Relaxed crystal structures

Zn3WN4 (P-43m), relaxed in r2SCAN:
{"group": "P-43m", "cell": {"a": 4.593}, "sites": [["W", "1a", 0, 0, 0], ["Zn", "3c", 0, 0.5, 0.5], ["N", "4e", 0.2357, 0.2357, 0.2357]]}

Zn3WN4 (Pmn21), relaxed in r2SCAN:
{"group": "Pmn2_1", "cell": {"a": 6.514, "b": 5.635, "c": 5.308}, "sites": [["Zn", "4b", 0.2486, 0.3324, 0], ["Zn", "2a", 0, 0.1675, 0.4992], ["W", "2a", 0, 0.83, -0.0007], ["N", "2a", 0, 0.8291, 0.3496], ["N", "2a", 0, 0.1433, 0.8831], ["N", "4b", 0.2366, 0.6735, 0.8834]]}

Zn2PN3 (Cmc21), relaxed in r2SCAN:
{"group": "Cmc2_1", "cell": {"a": 9.329, "b": 5.448, "c": 4.931}, "sites": [["Zn", "8b", 0.1649, 0.3407, 0], ["P", "4a", 0, 0.8401, -0.0129], ["N", "4a", 0, 0.8811, 0.3335], ["N", "8b", 0.1445, 0.3042, 0.4042]]}

Zn3MoN4 (Pmn21), relaxed in r2SCAN:
{"group": "Pmn2_1", "cell": {"a": 6.499, "b": 5.623, "c": 5.296}, "sites": [["Zn", "4b", 0.2485, 0.3323, 0], ["Zn", "2a", 0, 0.1669, 0.4989], ["Mo", "2a", 0, 0.8299, -0.0011], ["N", "2a", 0, 0.8289, 0.3485], ["N", "2a", 0, 0.1429, 0.8827], ["N", "4b", 0.2368, 0.6735, 0.8832]]}

ZnBe2MoN4 (Pmn21), relaxed in r2SCAN:
{"group": "Pmn2_1", "cell": {"a": 6.128, "b": 5.254, "c": 4.91}, "sites": [["Be", "4b", 0.2485, 0.3412, 0], ["Zn", "2a", 0, 0.1736, 0.5], ["Mo", "2a", 0, 0.8218, -0.001], ["N", "2a", 0, 0.7973, 0.3759], ["N", "2a", 0, 0.1702, 0.9109], ["N", "4b", 0.2376, 0.6477, 0.859]]}

ZnBe2MoN4 (Pc), relaxed in r2SCAN:
{"group": "Pn", "cell": {"a": 6.088, "b": 5.264, "c": 4.899, "beta": 89.5}, "sites": [["Mo", "2a", 0, 0.8391, 0], ["Be", "2a", 0.502, 0.8252, 0.0024], ["Zn", "2a", 0.2505, 0.3411, 0.0021], ["Be", "2a", 0.7506, 0.3259, 0.002], ["N", "2a", 0.0231, 0.8521, 0.3765], ["N", "2a", 0.4775, 0.8348, 0.363], ["N", "2a", 0.2436, 0.3484, 0.4151], ["N", "2a", 0.7583, 0.3028, 0.3629]]}

ZnBe2CrN4 (Pc), relaxed in r2SCAN:
{"group": "Pn", "cell": {"a": 5.908, "b": 5.13, "c": 4.825, "beta": 89.47}, "sites": [["Cr", "2a", 0, 0.8361, 0], ["Be", "2a", 0.502, 0.8348, -0.0001], ["Zn", "2a", 0.2485, 0.3372, 0.0045], ["Be", "2a", 0.749, 0.3224, 0.0016], ["N", "2a", 0.0226, 0.8496, 0.3545], ["N", "2a", 0.4761, 0.8543, 0.3655], ["N", "2a", 0.2515, 0.344, 0.4187], ["N", "2a", 0.7477, 0.2986, 0.366]]}

ZnBePN3 (Cc), relaxed in r2SCAN:
{"group": "Cc", "cell": {"a": 8.892, "b": 5.146, "c": 4.736, "beta": 90.26}, "sites": [["Zn", "4a", 0.165, 0.3329, 0], ["Be", "4a", 0.8283, 0.3481, 0.0102], ["P", "4a", -0.0098, 0.8325, -0.0085], ["N", "4a", 0.9735, 0.8664, 0.3493], ["N", "4a", 0.1546, 0.2832, 0.4221], ["N", "4a", 0.8537, 0.3443, 0.3747]]}

ZnBe2MoN4 (P21), relaxed in r2SCAN:
{"group": "P2_1", "cell": {"a": 5.261, "b": 4.874, "c": 6.127, "beta": 90.08}, "sites": [["Mo", "2a", 0.8387, 0, 0.7371], ["Be", "2a", 0.8252, 0.0021, 0.2627], ["Zn", "2a", 0.3288, -0.003, 0.0017], ["Be", "2a", 0.339, -0.0006, 0.5012], ["N", "2a", 0.8505, 0.3793, 0.7221], ["N", "2a", 0.8331, 0.3656, 0.2752], ["N", "2a", 0.3002, 0.4095, 0.9909], ["N", "2a", 0.347, 0.3703, 0.5051]]}

ZnBe2MoN4 (I-4), relaxed in r2SCAN:
{"group": "I-4", "cell": {"a": 4.295, "c": 8.495}, "sites": [["Be", "2a", 0, 0, 0], ["Mo", "2b", 0, 0, 0.5], ["Be", "2c", 0, 0.5, 0.25], ["Zn", "2d", 0, 0.5, 0.75], ["N", "8g", 0.2197, 0.2674, 0.1195]]}
